Relaxed structures: Fm-3m InTe(110) on Pmmm KAuO2(010)

4 cells of InTe(110) on 6 of KAuO2(010), with [001] along [100]; the film is strained by −0.6% and −2.4% in the plane and +1.6% along its normal. The learned potential PET-MAD placed the film on the substrate, for up to three pairs of terminations. DFT then relaxed up to 6 Å on each side of the interface, with the rest of the substrate held and the rest of the film rigid, and the same atoms of each slab alone.

The interface (42 Au, 24 In, 42 K, 84 O and 24 Te atoms), relaxed in r2SCAN+rVV10:
216
Lattice="-6.0499 0 0 0 -17.4177 0 0 0 51.2" pbc="T T F"
K -6.045 -11.615 6.522
K -6.045 -5.809 6.522
K -6.045 -0.003 6.522
O -4.54 -15.838 8.041
O -1.503 -15.838 8.046
Au -3.022 -14.515 8.031
O -4.539 -13.192 8.044
O -1.505 -13.193 8.048
O -4.54 -10.032 8.041
O -1.503 -10.032 8.046
Au -3.022 -8.709 8.031
O -4.539 -7.386 8.044
O -1.505 -7.387 8.048
O -4.54 -4.226 8.041
O -1.503 -4.226 8.046
Au -3.022 -2.903 8.031
O -4.539 -1.58 8.044
O -1.505 -1.581 8.048
Au -6.046 -14.514 8.09
Au -6.046 -8.709 8.09
Au -6.046 -2.903 8.09
K -3.022 -11.611 9.693
K -3.022 -5.805 9.693
K -3.022 0.001 9.693
K -6.047 -11.611 9.876
K -6.047 -5.805 9.876
K -6.047 0.001 9.876
O -4.537 -15.842 11.576
O -1.513 -15.842 11.576
Au -3.024 -14.514 11.581
Au 0 -14.514 11.576
O -4.538 -13.186 11.575
O -1.513 -13.185 11.575
O -4.537 -10.036 11.576
O -1.513 -10.037 11.576
Au -3.024 -8.708 11.581
Au 0 -8.708 11.576
O -4.538 -7.38 11.575
O -1.513 -7.379 11.575
O -4.537 -4.23 11.576
O -1.513 -4.231 11.576
Au -3.024 -2.902 11.581
Au 0 -2.902 11.576
O -4.538 -1.574 11.575
O -1.513 -1.573 11.575
K -3.025 -11.612 13.326
K 0 -11.612 13.326
K -3.025 -5.806 13.326
K 0 -5.806 13.326
K -3.025 0 13.326
K 0 0 13.326
O -4.537 -15.85 15.086
O -1.512 -15.85 15.086
Au -3.025 -14.515 15.086
Au 0 -14.515 15.086
O -4.537 -13.179 15.086
O -1.512 -13.179 15.086
O -4.537 -10.044 15.086
O -1.512 -10.044 15.086
Au -3.025 -8.709 15.086
Au 0 -8.709 15.086
O -4.537 -7.373 15.086
O -1.512 -7.373 15.086
O -4.537 -4.238 15.086
O -1.512 -4.238 15.086
Au -3.025 -2.903 15.086
Au 0 -2.903 15.086
O -4.537 -1.568 15.086
O -1.512 -1.568 15.086
K -3.025 -11.612 16.846
K 0 -11.612 16.846
K -3.025 -5.806 16.846
K 0 -5.806 16.846
K -3.025 0 16.846
K 0 0 16.846
O -4.537 -15.85 18.605
O -1.512 -15.85 18.605
Au -3.025 -14.515 18.605
Au 0 -14.515 18.605
O -4.537 -13.179 18.605
O -1.512 -13.179 18.605
O -4.537 -10.044 18.605
O -1.512 -10.044 18.605
Au -3.025 -8.709 18.605
Au 0 -8.709 18.605
O -4.537 -7.373 18.605
O -1.512 -7.373 18.605
O -4.537 -4.238 18.605
O -1.512 -4.238 18.605
Au -3.025 -2.903 18.605
Au 0 -2.903 18.605
O -4.537 -1.568 18.605
O -1.512 -1.568 18.605
K -3.025 -11.612 20.365
K 0 -11.612 20.365
K -3.025 -5.806 20.365
K 0 -5.806 20.365
K -3.025 0 20.365
K 0 0 20.365
O -4.537 -15.85 22.125
O -1.512 -15.85 22.125
Au -3.025 -14.515 22.125
Au 0 -14.515 22.125
O -4.537 -13.179 22.125
O -1.512 -13.179 22.125
O -4.537 -10.044 22.125
O -1.512 -10.044 22.125
Au -3.025 -8.709 22.125
Au 0 -8.709 22.125
O -4.537 -7.373 22.125
O -1.512 -7.373 22.125
O -4.537 -4.238 22.125
O -1.512 -4.238 22.125
Au -3.025 -2.903 22.125
Au 0 -2.903 22.125
O -4.537 -1.568 22.125
O -1.512 -1.568 22.125
K -3.025 -11.612 23.884
K 0 -11.612 23.884
K -3.025 -5.806 23.884
K 0 -5.806 23.884
K -3.025 0 23.884
K 0 0 23.884
O -4.536 -15.842 25.649
O -1.508 -15.842 25.632
Au -6.047 -14.514 25.637
Au -3.022 -14.515 25.632
O -4.536 -13.188 25.636
O -1.509 -13.188 25.619
O -4.536 -10.037 25.635
O -1.509 -10.036 25.618
Au -6.048 -8.71 25.637
Au -3.022 -8.709 25.632
O -4.536 -7.382 25.65
O -1.509 -7.382 25.633
O -4.535 -4.231 25.639
O -1.508 -4.231 25.622
Au -6.047 -2.904 25.633
Au -3.022 -2.904 25.628
O -4.535 -1.576 25.637
O -1.508 -1.576 25.62
K -3.015 -11.612 27.3
K -3.012 -5.808 27.323
K -3.012 0 27.32
K -6.029 -17.414 27.532
K -6.036 -11.613 27.539
K -6.029 -5.812 27.532
O -1.516 -15.852 29.133
Au -3.025 -14.539 29.119
O -4.534 -13.223 29.15
O -1.516 -13.226 29.072
O -4.533 -10.001 29.145
O -1.514 -9.998 29.069
Au -3.024 -8.685 29.118
O -1.515 -7.373 29.136
O -1.499 -4.218 29.075
Au -6.033 -2.906 29.13
Au -3.009 -2.906 29.078
O -4.517 -1.592 29.149
O -1.499 -1.594 29.07
O -4.532 -15.853 29.219
Au 0.001 -14.538 29.162
Au -6.048 -8.687 29.162
O -4.53 -7.372 29.222
O -4.517 -4.22 29.156
K -2.986 -11.609 30.539
K -2.95 -0.073 30.642
K -2.946 -5.739 30.653
Te -1.494 -2.953 33.152
Te -1.44 -15.932 33.389
Te -1.446 -7.405 33.364
In -4.534 -2.952 33.52
Te -1.411 -11.671 33.581
In -4.498 -15.946 33.676
In -4.502 -7.384 33.658
In -4.479 -11.668 33.829
In -1.478 -5.093 35.327
In -1.476 -0.83 35.341
In -1.453 -13.887 35.581
In -1.456 -9.441 35.569
Te -4.501 -5.104 35.638
Te -4.499 -0.813 35.647
Te -4.476 -13.877 35.813
Te -4.478 -9.449 35.805
Te -1.467 -2.958 37.834
Te -1.46 -16.053 37.856
Te -1.455 -11.663 37.873
Te -1.461 -7.276 37.854
In -4.491 -2.955 37.996
In -4.485 -16.047 38.06
In -4.48 -11.661 38.093
In -4.486 -7.278 38.054
In -1.464 -13.842 40.042
In -1.464 -9.487 40.042
In -1.464 -5.133 40.042
In -1.464 -0.778 40.042
Te -4.487 -13.839 40.128
Te -4.487 -9.485 40.128
Te -4.487 -5.13 40.128
Te -4.487 -0.776 40.128
Te -1.461 -16.014 42.208
Te -1.461 -11.659 42.208
Te -1.461 -7.305 42.208
Te -1.461 -2.95 42.208
In -4.488 -16.014 42.61
In -4.488 -11.659 42.61
In -4.488 -7.305 42.61
In -4.488 -2.951 42.61
In -1.465 -13.836 44.348
In -1.465 -9.482 44.348
In -1.465 -5.128 44.348
In -1.465 -0.773 44.348
Te -4.49 -13.841 44.69
Te -4.49 -9.487 44.69
Te -4.49 -5.133 44.69
Te -4.49 -0.778 44.69

The strained slab of Fm-3m InTe(110) alone (24 In and 24 Te atoms), relaxed in r2SCAN+rVV10:
48
Lattice="-6.0499 0 0 0 -17.4177 0 0 0 25.6" pbc="T T F"
Te -1.443 -16.02 7.158
Te -1.442 -11.665 7.159
Te -1.442 -7.311 7.159
Te -1.443 -2.957 7.159
In -4.468 -16.019 7.488
In -4.468 -11.665 7.488
In -4.466 -7.311 7.488
In -4.468 -2.956 7.488
In -1.444 -13.843 9.239
In -1.443 -9.489 9.239
In -1.443 -5.134 9.239
In -1.444 -0.779 9.239
Te -4.469 -13.842 9.541
Te -4.468 -9.488 9.541
Te -4.468 -5.133 9.541
Te -4.469 -0.779 9.541
Te -1.447 -16.02 11.643
Te -1.447 -11.666 11.644
Te -1.444 -7.311 11.643
Te -1.448 -2.957 11.643
In -4.472 -16.019 11.85
In -4.472 -11.664 11.85
In -4.47 -7.31 11.85
In -4.473 -2.955 11.85
In -1.45 -13.844 13.833
In -1.45 -9.489 13.833
In -1.45 -5.135 13.833
In -1.45 -0.78 13.833
Te -4.473 -13.841 13.919
Te -4.473 -9.487 13.919
Te -4.473 -5.132 13.919
Te -4.473 -0.778 13.919
Te -1.447 -16.016 15.999
Te -1.447 -11.661 15.999
Te -1.447 -7.307 15.999
Te -1.447 -2.952 15.999
In -4.473 -16.016 16.401
In -4.473 -11.662 16.401
In -4.473 -7.307 16.401
In -4.473 -2.953 16.401
In -1.451 -13.838 18.139
In -1.451 -9.484 18.139
In -1.451 -5.13 18.139
In -1.451 -0.775 18.139
Te -4.476 -13.844 18.481
Te -4.476 -9.489 18.481
Te -4.476 -5.135 18.481
Te -4.476 -0.78 18.481
